Relaxed structures: Im-3m Na(110) on Pnma MoGe2(100)

7 cells of Na(110) on 3 of MoGe2(100), with [3-31] along [011]; the film is strained by +1.3% and +1.0% in the plane and −0.8% along its normal. The learned potential PET-MAD placed the film on the substrate, for up to three pairs of terminations. DFT then relaxed up to 6 Å on each side of the interface, with the rest of the substrate held and the rest of the film rigid, and the same atoms of each slab alone.

The interface (Ge48Mo24Na28), relaxed in r2SCAN+rVV10:
100
Lattice="3.4513 8.5604 0 -10.3538 0 0 0 0 35.84" pbc="T T F"
Ge -6.035 7.589 6.8
Ge -2.584 7.589 6.8
Ge 0.867 7.589 6.8
Ge -6.044 3.915 7.081
Ge -2.593 3.915 7.081
Ge 0.858 3.915 7.081
Mo -7.768 5.75 7.841
Mo -4.317 5.75 7.841
Mo -0.866 5.75 7.841
Mo -9.491 1.462 7.927
Mo -6.039 1.462 7.927
Mo -2.588 1.462 7.927
Ge -4.311 8.208 8.55
Ge -0.86 8.208 8.55
Ge 2.591 8.208 8.55
Ge -7.765 3.132 8.977
Ge -4.314 3.132 8.977
Ge -0.863 3.132 8.977
Ge -6.04 5.39 9.76
Ge -2.589 5.39 9.76
Ge 0.862 5.39 9.76
Ge -9.489 0.339 10.255
Ge -6.038 0.339 10.255
Ge -2.587 0.339 10.255
Mo -6.04 2.801 11.005
Mo -2.589 2.801 11.005
Mo 0.862 2.801 11.005
Mo -4.314 7.077 10.98
Mo -0.862 7.077 10.98
Mo 2.589 7.077 10.98
Ge -7.766 4.621 11.698
Ge -4.314 4.621 11.698
Ge -0.863 4.621 11.698
Ge -7.765 1.124 12.141
Ge -4.314 1.124 12.141
Ge -0.863 1.124 12.141
Ge -6.04 7.437 12.944
Ge -2.588 7.437 12.944
Ge 0.863 7.437 12.944
Ge -6.038 3.942 13.425
Ge -2.591 3.94 13.425
Ge 0.863 3.941 13.423
Mo -9.487 1.472 14.119
Mo -6.039 1.474 14.129
Mo -2.591 1.471 14.122
Mo -7.765 5.754 14.131
Mo -4.312 5.751 14.139
Mo -0.867 5.751 14.134
Ge -4.312 8.207 14.848
Ge 2.589 8.212 14.836
Ge -0.869 8.208 14.851
Ge -7.759 3.167 15.31
Ge -4.311 3.161 15.322
Ge -0.865 3.158 15.305
Ge -6.041 5.402 16.189
Ge -2.58 5.389 16.201
Ge 0.856 5.408 16.178
Ge -9.491 0.325 16.578
Ge -6.049 0.337 16.597
Ge -2.58 0.328 16.578
Mo 0.864 2.832 17.229
Mo -4.3 7.086 17.22
Mo -0.875 7.097 17.22
Mo 2.59 7.089 17.19
Mo -6.052 2.835 17.279
Mo -2.574 2.831 17.265
Ge -4.325 4.607 18.103
Ge -0.776 4.601 18.143
Ge -7.783 4.653 18.136
Ge -7.81 1.118 18.315
Ge -4.295 1.081 18.294
Ge -0.864 1.064 18.34
Na 0.86 7.007 19.836
Na -6.019 7.46 19.842
Na -2.572 5.946 19.951
Na 0.883 2.959 20.331
Na -2.646 2.458 20.404
Na -6.018 3.879 20.441
Na -6.056 0.438 20.495
Na -0.817 0.596 23.111
Na -0.939 4.333 23.234
Na -7.842 5.466 23.192
Na -4.33 6.64 23.227
Na -0.796 7.937 23.314
Na -7.775 1.784 23.361
Na -4.352 3.003 23.448
Na -6.056 0.579 26.145
Na -2.604 1.802 26.145
Na 0.847 3.025 26.145
Na -6.056 4.248 26.145
Na -2.604 5.471 26.145
Na 0.847 6.694 26.145
Na -6.056 7.917 26.145
Na -0.879 0.583 29.078
Na -7.781 1.806 29.078
Na -4.33 3.029 29.078
Na -0.879 4.252 29.078
Na -7.781 5.475 29.078
Na -4.33 6.698 29.078
Na -0.879 7.921 29.078

The strained slab of Im-3m Na(110) alone (Na28), relaxed in r2SCAN+rVV10:
28
Lattice="3.4513 8.5604 0 -10.3538 0 0 0 0 22.4" pbc="T T F"
Na 0.836 3.062 6.823
Na -2.589 5.484 6.826
Na 0.861 6.708 6.841
Na -6.04 7.951 6.81
Na -6.047 0.579 6.851
Na -2.619 1.808 6.885
Na -6.012 4.252 6.879
Na -7.8 1.816 9.711
Na -0.895 4.242 9.721
Na -7.795 5.484 9.741
Na -4.324 6.699 9.723
Na -0.873 7.931 9.741
Na -0.874 0.573 9.753
Na -4.338 3.027 9.787
Na -6.054 0.578 12.656
Na -2.603 1.801 12.656
Na 0.848 3.024 12.656
Na -6.054 4.247 12.656
Na -2.603 5.47 12.656
Na 0.848 6.693 12.656
Na -6.054 7.915 12.656
Na -0.877 0.582 15.59
Na -7.78 1.805 15.59
Na -4.329 3.028 15.59
Na -0.877 4.251 15.59
Na -7.78 5.474 15.59
Na -4.329 6.697 15.59
Na -0.877 7.92 15.59
